Relaxed structures: monolayer Sb2Te3 on TiN(110)

The learned potential PET-MAD placed the sheet on the contact. DFT then relaxed the sheet and the contact's outer planes.

The sheet on a slab of the contact (N30Sb8Te12Ti30), relaxed in r2SCAN+rVV10:
80
Lattice="4.2633 0 0 0 14.7685 0 0 0 31.4593" pbc="T T F"
N 0 1.477 7.024
N 0 4.431 7.024
N 0 7.384 7.024
N 0 10.338 7.024
N 0 13.292 7.024
Ti 2.132 1.477 7.149
Ti 2.132 4.431 7.149
Ti 2.132 7.384 7.149
Ti 2.132 10.338 7.149
Ti 2.132 13.292 7.149
Ti 0 0 8.391
Ti 0 2.954 8.391
Ti 0 5.907 8.391
Ti 0 8.861 8.391
Ti 0 11.815 8.391
N 2.132 0 8.469
N 2.132 2.954 8.469
N 2.132 5.907 8.469
N 2.132 8.861 8.469
N 2.132 11.815 8.469
N 0 1.477 9.986
Ti 2.132 1.477 9.964
N 0 4.431 9.986
Ti 2.132 4.431 9.964
N 0 7.384 9.986
Ti 2.132 7.384 9.964
N 0 10.338 9.986
Ti 2.132 10.338 9.964
N 0 13.292 9.986
Ti 2.132 13.292 9.964
Ti 0 0 11.506
N 2.132 0 11.466
Ti 0 2.954 11.506
N 2.132 2.954 11.466
Ti 0 5.907 11.506
N 2.132 5.907 11.466
Ti 0 8.861 11.506
N 2.132 8.861 11.466
Ti 0 11.815 11.506
N 2.132 11.815 11.466
N 0 1.478 12.995
N 4.258 4.43 13.005
N 0.003 7.381 13.017
N 0.003 10.337 13.016
N 0.004 13.293 13.003
Ti 2.132 1.476 13.057
Ti 2.126 4.441 13.061
Ti 2.135 7.392 13.063
Ti 2.132 10.329 13.06
Ti 2.136 13.28 13.06
N 2.191 0.002 14.352
N 2.072 2.949 14.357
Ti 0.015 2.959 14.355
N 2.165 5.905 14.383
Ti 4.24 5.918 14.385
Ti 0.009 8.862 14.425
N 2.139 8.862 14.381
Ti 0.024 11.799 14.389
N 2.093 11.819 14.368
Ti 4.251 14.761 14.351
Te 3.504 10.583 16.806
Te 0.843 7.089 16.862
Te 3.356 3.376 16.978
Te 0.796 14.311 16.985
Sb 1.055 11.833 18.628
Sb 3.139 0.862 18.691
Sb 0.977 4.609 18.754
Sb 3.287 8.227 18.75
Te 0.943 2.165 20.644
Te 3.28 5.869 20.625
Te 1.005 9.5 20.65
Te 3.182 13.172 20.654
Sb 1.109 14.412 22.541
Sb 3.205 10.784 22.627
Sb 3.133 3.305 22.714
Sb 1.005 7.042 22.797
Te 3.11 0.935 24.308
Te 1.06 12.024 24.298
Te 0.969 4.603 24.403
Te 3.227 8.288 24.416

The sheet on a slab of the contact (N35Sb8Te12Ti35), relaxed in r2SCAN+rVV10:
90
Lattice="4.2633 0 0 0 14.7685 0 0 0 32.9668" pbc="T T F"
N 2.132 0 7.033
N 2.132 2.954 7.033
N 2.132 5.907 7.033
N 2.132 8.861 7.033
N 2.132 11.815 7.033
Ti 0 0 7.155
Ti 0 2.954 7.155
Ti 0 5.907 7.155
Ti 0 8.861 7.155
Ti 0 11.815 7.155
Ti 2.132 1.477 8.407
Ti 2.132 4.431 8.407
Ti 2.132 7.384 8.407
Ti 2.132 10.338 8.407
Ti 2.132 13.292 8.407
N 0 1.477 8.472
N 0 4.431 8.472
N 0 7.384 8.472
N 0 10.338 8.472
N 0 13.292 8.472
Ti 0 0 9.969
N 2.132 0 9.996
Ti 0 2.954 9.969
N 2.132 2.954 9.996
Ti 0 5.907 9.969
N 2.132 5.907 9.996
Ti 0 8.861 9.969
N 2.132 8.861 9.996
Ti 0 11.815 9.969
N 2.132 11.815 9.996
N 0 1.477 11.483
Ti 2.132 1.477 11.486
N 0 4.431 11.483
Ti 2.132 4.431 11.486
N 0 7.384 11.483
Ti 2.132 7.384 11.486
N 0 10.338 11.483
Ti 2.132 10.338 11.486
N 0 13.292 11.483
Ti 2.132 13.292 11.486
Ti 0 0 13.01
N 2.132 0 12.965
Ti 0 2.954 13.01
N 2.132 2.954 12.965
Ti 0 5.907 13.01
N 2.132 5.907 12.965
Ti 0 8.861 13.01
N 2.132 8.861 12.965
Ti 0 11.815 13.01
N 2.132 11.815 12.965
N 0 1.478 14.503
Ti 2.132 1.476 14.549
N 4.258 4.43 14.512
N 0.004 7.381 14.526
N 0.002 10.336 14.525
Ti 2.134 10.328 14.55
N 0.004 13.291 14.51
Ti 2.128 4.442 14.551
Ti 2.133 7.393 14.551
Ti 2.134 13.278 14.552
N 2.198 0.001 15.845
N 2.064 2.949 15.852
Ti 0.029 2.959 15.863
N 2.171 5.904 15.877
Ti 4.228 5.918 15.894
Ti 0.017 8.862 15.941
N 2.136 8.862 15.878
Ti 0.034 11.799 15.901
N 2.088 11.818 15.862
Ti 4.236 14.759 15.859
Te 3.511 10.581 18.309
Te 0.832 7.09 18.358
Te 3.353 3.372 18.477
Te 0.795 14.298 18.479
Sb 1.062 11.827 20.139
Sb 3.134 0.855 20.18
Sb 3.277 8.221 20.247
Sb 0.973 4.6 20.264
Te 0.95 2.17 22.135
Te 3.276 5.876 22.127
Te 1.015 9.505 22.154
Te 3.181 13.177 22.152
Sb 1.118 14.407 24.048
Sb 3.196 10.782 24.119
Sb 3.122 3.306 24.206
Sb 1.009 7.047 24.3
Te 3.103 0.945 25.808
Te 1.078 12.036 25.797
Te 0.984 4.611 25.895
Te 3.223 8.3 25.916
